Relaxed surfaces of LaBiO3 (Pnma)

Miller indices refer to the conventional cell with roughly a = 6.2 Å, b = 8.7 Å, c = 6.0 Å. A slab's termination, or an adsorbate's site, needn't be the most stable one. Unless it was free, the lattice is the bulk crystal's, which may come from another functional.

A (100) slab (8 Bi, 8 La and 24 O atoms), relaxed in r2SCAN with the first 16 atoms held:
40
Lattice="5.9829 0 0 0 8.7862 0 0 0 27.4429" pbc="T T F"
O 2.09 6.59 11.646
La 0.115 2.197 11.803
Bi 2.991 0 12.15
Bi 2.991 4.393 12.15
La 5.868 6.59 12.498
O 3.893 2.197 12.654
O 1.101 0.684 13.338
O 1.101 3.709 13.338
O 4.092 5.077 14.105
O 4.092 8.102 14.105
O 0.901 6.59 14.789
La 2.877 2.197 14.945
Bi 0 0 15.293
Bi 0 4.393 15.293
La 3.106 6.59 15.64
O 5.082 2.197 15.797
O 3.61 4.652 8.385
O 3.61 8.527 8.385
O 0.425 6.59 8.803
La 2.796 2.197 8.971
Bi 5.659 4.455 8.981
Bi 5.659 8.724 8.981
La 2.706 6.59 9.27
O 4.946 2.197 9.58
O 1.679 0.762 10.397
O 1.679 3.631 10.397
O 5.039 4.949 10.942
O 5.039 8.23 10.942
O 2.048 0.556 16.501
O 2.048 3.837 16.501
O 4.67 5.155 17.046
O 4.67 8.024 17.046
O 1.955 6.59 17.863
La 5.698 2.197 18.173
Bi 2.668 0.062 18.462
Bi 2.668 4.331 18.462
La 5.788 6.59 18.472
O 3.417 2.197 18.64
O 0.618 0.259 19.058
O 0.618 4.134 19.058

A (110) slab (12 Bi, 12 La and 36 O atoms), relaxed in r2SCAN with the first 28 atoms held:
60
Lattice="5.9829 0 0 0 10.8025 0 0 0 31.5403" pbc="T T F"
O 1.891 10.388 12.505
O 0.901 7.061 12.804
La 0.115 1.751 12.932
O 4.092 5.433 13.128
O 1.101 3.874 13.301
La 3.106 7.556 13.497
O 3.893 2.246 13.624
O 4.882 9.721 13.924
Bi 2.991 0.166 14.492
Bi 0 5.568 14.492
O 1.101 1.414 15.06
O 2.09 8.889 15.36
La 2.877 3.579 15.487
O 4.882 7.261 15.684
O 1.891 5.702 15.857
La 5.868 9.384 16.053
O 5.082 4.074 16.18
O 4.092 0.747 16.48
Bi 0 1.994 17.048
Bi 2.991 7.396 17.048
O 1.891 3.242 17.616
O 0.901 10.717 17.916
La 0.115 5.407 18.043
O 4.092 9.089 18.239
O 1.101 7.53 18.412
La 3.106 0.41 18.609
O 3.893 5.902 18.736
O 4.882 2.575 19.036
La 0.126 8.823 8.266
O 1.075 0.072 8.591
O 4.017 9.281 8.628
O 5.336 6.61 9.024
Bi 3.252 7.143 9.412
Bi 0.042 1.805 9.456
O 1.356 8.538 10.174
La 2.824 10.573 10.269
O 2.372 5.384 10.499
O 1.701 1.941 10.704
O 5.11 0.503 10.87
O 5.208 3.458 10.982
La 0.117 5.613 10.977
O 3.987 7.892 11.27
Bi 3.133 3.732 11.861
Bi 0.094 9.094 11.999
Bi 3.086 3.869 19.541
Bi 0.142 9.231 19.679
O 0.996 5.071 20.27
La 3.108 7.35 20.563
O 2.216 9.505 20.558
O 2.119 1.657 20.67
O 4.693 0.22 20.836
O 5.364 7.58 21.042
La 5.815 2.39 21.272
O 4.347 4.425 21.366
Bi 3.034 0.355 22.084
Bi 0.261 5.82 22.128
O 2.344 6.354 22.516
O 4.067 2.089 22.949
O 1.025 3.683 22.912
La 3.118 4.14 23.274

A (010) slab (8 Bi, 8 La and 24 O atoms), relaxed in r2SCAN with the first 22 atoms held:
40
Lattice="5.9829 0 0 0 6.2846 0 0 0 33.2124" pbc="T T F"
Bi 2.991 0 12.213
Bi 0 3.142 12.213
O 1.101 1.188 12.897
O 1.891 4.33 12.897
O 3.893 0.504 14.41
La 2.877 2.795 14.41
O 5.082 3.646 14.41
La 0.115 5.937 14.41
O 1.101 1.188 15.922
O 1.891 4.33 15.922
Bi 2.991 0 16.606
Bi 0 3.142 16.606
O 4.092 1.954 17.291
O 4.882 5.097 17.291
La 5.868 0.348 18.803
O 0.901 2.638 18.803
La 3.106 3.49 18.803
O 2.09 5.781 18.803
O 4.092 1.954 20.315
O 4.882 5.097 20.315
Bi 2.991 0 20.999
Bi 0 3.142 20.999
Bi 0.019 3.047 7.875
O 4.576 1.838 8.684
O 5.105 4.67 8.769
O 1.212 2.458 9.48
La 5.973 0.18 10.006
La 3.241 3.512 10.022
O 2.068 5.571 10.16
O 4.981 5.161 11.727
O 3.968 2.157 11.799
O 0.977 0.985 21.413
O 1.989 4.266 21.485
O 5.06 3.856 23.053
La 2.982 2.962 23.207
La 0.25 5.915 23.19
O 4.204 0.684 23.732
O 2.113 4.757 24.444
O 1.584 1.305 24.528
Bi 3.01 0.095 25.337

A (001) slab (8 Bi, 8 La and 24 O atoms), relaxed in r2SCAN with the first 14 atoms held:
40
Lattice="6.2846 0 0 0 8.7862 0 0 0 26.8153" pbc="T T F"
La 2.795 6.59 11.797
Bi 0 0 11.912
Bi 0 4.393 11.912
La 3.49 2.197 12.027
O 0.504 6.59 12.813
O 1.954 0.684 13.012
O 1.954 3.709 13.012
O 5.097 0.684 13.803
O 5.097 3.709 13.803
O 3.646 6.59 14.002
La 0.348 2.197 14.789
Bi 3.142 0 14.903
Bi 3.142 4.393 14.903
La 5.937 6.59 15.018
O 5.619 0.276 8.419
O 5.619 4.117 8.419
La 0.175 6.59 8.839
La 0.46 2.197 9.004
Bi 3.532 4.422 9
Bi 3.532 8.757 9
O 4.181 6.59 9.166
O 2.846 2.197 9.599
O 1.424 5.177 10.164
O 1.424 8.002 10.164
O 4.05 4.521 11.018
O 4.05 8.658 11.018
O 6.028 2.197 11.148
O 2.886 2.197 15.667
O 0.908 4.521 15.797
O 0.908 8.658 15.797
O 4.566 5.177 16.651
O 4.566 8.002 16.651
O 5.988 2.197 17.216
O 1.039 6.59 17.649
La 3.603 2.197 17.812
Bi 0.39 4.422 17.815
Bi 0.39 8.757 17.815
La 3.317 6.59 17.976
O 2.477 0.276 18.397
O 2.477 4.117 18.397

A (121) slab (16 Bi, 16 La and 48 O atoms), relaxed in r2SCAN with the first 30 atoms held:
80
Lattice="8.6771 0 0 -0.4266 12.3413 0 0 0 27.5455" pbc="T T F"
La 0.041 1.875 12.001
La 4.221 1.758 12.119
O -0.102 10.031 12.142
Bi 2.276 4.734 12.23
Bi 6.614 4.734 12.23
Bi 2.063 10.904 12.23
Bi 6.401 10.904 12.23
La 0.331 7.709 12.342
O 4.227 11.778 12.319
La 4.511 7.592 12.46
O 4.45 4.834 13.103
O 6.871 7 13.061
O 1.833 2.709 13.308
O 2.719 8.911 13.276
O 7.814 0.341 13.555
O 1.289 6.083 13.99
O 7.271 3.715 14.238
O 5.958 9.855 14.269
O 4.653 1.59 14.443
O 1.806 11.766 14.485
La 4.166 11.173 15.086
O 4.45 6.987 15.227
La -0.331 11.057 15.204
Bi 2.489 1.691 15.315
Bi 6.828 1.691 15.315
Bi 2.276 7.861 15.315
Bi 6.614 7.861 15.315
La 4.883 4.666 15.427
O 0.102 8.735 15.404
La 0.386 4.549 15.545
O 1.144 12.09 8.281
O 1.877 5.549 8.529
O 4.194 7.43 8.536
O 6.394 10.075 8.547
O 6.32 3.94 8.567
Bi 2.283 1.548 9.068
La 4.244 4.995 9.121
Bi 2.069 7.662 9.093
Bi 6.678 1.845 9.165
La 8.477 4.886 9.229
Bi 6.219 7.939 9.173
La 4.362 10.913 9.447
O 4.462 0.819 9.527
O 0.131 2.521 9.502
La -0.118 10.759 9.452
O -0.132 7.486 10.041
O 2.35 9.98 10.161
O 7.131 12.263 10.493
O 3.3 3.513 10.629
O 5.648 6.101 10.606
O 5.435 9.05 10.864
O 1.999 0.775 11.045
O 2.583 6.924 11.035
O 6.371 2.479 11.2
O 0.112 4.597 11.483
O 0.315 1.828 16.062
O 2.733 3.945 16.345
O 7.105 5.65 16.501
O 6.094 11.842 16.511
O 3.242 9.715 16.682
O 3.456 0.323 16.94
O 5.803 2.912 16.917
O 1.546 6.502 17.052
O 6.327 8.786 17.384
O 0.132 11.28 17.505
O 0.296 3.904 18.044
O 4.642 5.605 18.018
La 4.315 7.853 18.098
La 0.118 8.007 18.093
La 0.627 1.538 18.316
La 4.859 1.429 18.425
Bi 2.426 4.58 18.38
Bi 2.458 10.827 18.372
Bi 6.821 4.877 18.477
Bi 6.608 11.104 18.453
O 7.226 0.875 19.016
O 2.784 2.484 18.979
O 2.283 8.69 18.998
O 4.483 11.336 19.009
O 7.533 6.675 19.265
